Relaxed structures: C2/m MnPS3(001) on P63mc AlN(10-10)

1 cell of MnPS3(001) on 2 of AlN(10-10), with [110] along [1-21-3]; the film is strained by +2.9% and −4.7% in the plane and +1.0% along its normal. The learned potential PET-MAD placed the film on the substrate, for up to three pairs of terminations. DFT then relaxed up to 6 Å on each side of the interface, with the rest of the substrate held and the rest of the film rigid, and the same atoms of each slab alone.

The interface (28 Al, 6 Mn, 28 N, 6 P and 18 S atoms), relaxed in r2SCAN+rVV10:
86
Lattice="3.1016 4.9718 0 -3.1016 4.9718 0 0 0 50.4" pbc="T T F"
N -0.002 3.088 7.213
N -0.002 8.06 7.213
Al -0.003 4.838 7.409
Al -0.003 9.81 7.409
Al -1.552 2.504 7.979
Al 1.55 2.504 7.979
N -1.553 5.576 8.042
N 1.548 5.576 8.042
N -1.552 3.065 9.853
N 1.55 3.065 9.853
Al -1.552 4.949 9.889
Al 1.55 4.949 9.889
N -0.002 0.586 10.739
Al -0.001 2.49 10.735
N -0.002 5.558 10.739
Al -0.001 7.461 10.735
N 0 3.066 12.533
Al 0 4.963 12.533
N 0 8.038 12.533
Al 0 9.935 12.533
N -1.551 5.552 13.429
N 1.551 5.552 13.429
Al -1.551 7.449 13.429
Al 1.551 7.449 13.429
N -1.551 3.066 15.22
N 1.551 3.066 15.22
Al -1.551 4.963 15.22
Al 1.551 4.963 15.22
N 0 0.58 16.115
Al 0 2.478 16.115
N 0 5.552 16.115
Al 0 7.449 16.115
N 0 3.066 17.905
Al 0 4.963 17.905
N 0 8.038 17.905
Al 0 9.935 17.905
N -1.551 5.552 18.801
N 1.551 5.552 18.801
Al -1.551 7.449 18.801
Al 1.551 7.449 18.801
N -1.549 3.071 20.599
N 1.553 3.073 20.595
Al -1.551 4.974 20.602
Al 1.55 4.976 20.602
N 0 0.584 21.479
Al 0.005 2.469 21.461
N -0.003 5.555 21.481
Al 0.001 7.441 21.461
Al -0.01 0.029 23.335
N 0.019 3.096 23.294
Al 0 4.996 23.34
N 0 8.074 23.295
Al -1.536 7.335 23.978
Al 1.559 7.364 23.963
N -1.558 5.566 24.121
N 1.542 5.602 24.101
S -0.448 3.655 26.791
S 2.767 5.337 26.824
S -0.453 7.05 26.818
P -1.465 5.342 27.276
Mn 1.687 3.722 28.477
Mn 1.692 6.971 28.464
P -1.425 5.345 29.495
S 0.669 2.031 30.062
S 0.538 5.348 30.054
S 0.677 8.655 30.063
S 1.651 3.727 33.326
S -1.372 5.343 33.334
S 1.651 6.958 33.326
P 0.646 5.343 33.851
Mn 0.643 2.033 34.959
Mn 0.643 8.653 34.959
P 0.64 5.343 36.067
S -0.365 3.727 36.592
S 2.659 5.343 36.584
S -0.365 6.958 36.592
S 0.595 1.987 39.888
S 0.673 5.343 39.896
S 0.595 8.699 39.888
P 2.691 5.343 40.413
Mn -0.413 3.681 41.521
Mn -0.413 7.004 41.521
P 2.686 5.343 42.629
S -1.499 5.343 43.146
S 1.68 3.727 43.154
S 1.68 6.958 43.154

The strained slab of C2/m MnPS3(001) alone (6 Mn, 6 P and 18 S atoms), relaxed in r2SCAN+rVV10:
30
Lattice="3.1016 4.9718 0 -3.1016 4.9718 0 0 0 30.24" pbc="T T F"
S -0.423 3.678 6.931
S 2.806 5.343 6.936
S -0.423 7.008 6.93
P -1.429 5.342 7.464
Mn 1.668 3.707 8.562
Mn 1.667 6.977 8.562
P -1.446 5.342 9.667
S 0.65 2.038 10.195
S 0.527 5.342 10.186
S 0.65 8.646 10.196
S 1.621 3.727 13.487
S -1.403 5.342 13.495
S 1.621 6.958 13.487
P 0.615 5.342 14.012
Mn 0.612 2.032 15.12
Mn 0.612 8.652 15.12
P 0.61 5.342 16.228
S 2.628 5.342 16.745
S -0.396 3.727 16.753
S -0.396 6.958 16.753
S 0.565 1.986 20.049
S 0.565 8.698 20.049
S 0.642 5.342 20.057
P 2.661 5.342 20.574
Mn -0.444 3.681 21.682
Mn -0.444 7.004 21.682
P 2.655 5.342 22.79
S 1.65 3.727 23.315
S -1.53 5.342 23.307
S 1.65 6.958 23.315
